Relaxed structures from a DFT study of the gas-phase ligand exchange TiBr4 + Al(CH3)2Cl → TiBr3Cl + Al(CH3)2Br

They can include metastable forms and fragments. Learned potentials proposed many of the starting structures.

An intermediate (1 Al, 4 Br, 2 C, 1 Cl, 6 H and 1 Ti atoms, singlet), relaxed in ωB97X-D3(BJ):
15
pbc="F F F"
Ti 1.057 -0.134 -2.465
Br 1.656 1.041 -0.31
Br -0.099 0.425 -4.397
Br 1.333 -2.408 -2.328
Br 3.162 0.512 -3.228
Al -0.403 0.183 0.737
C -1.355 1.685 1.512
H -2.38 1.399 1.803
H -1.433 2.527 0.806
H -0.852 2.056 2.421
C 0.052 -1.509 1.57
H -0.855 -2.065 1.862
H 0.65 -1.359 2.485
H 0.633 -2.156 0.894
Cl -1.166 -0.196 -1.36
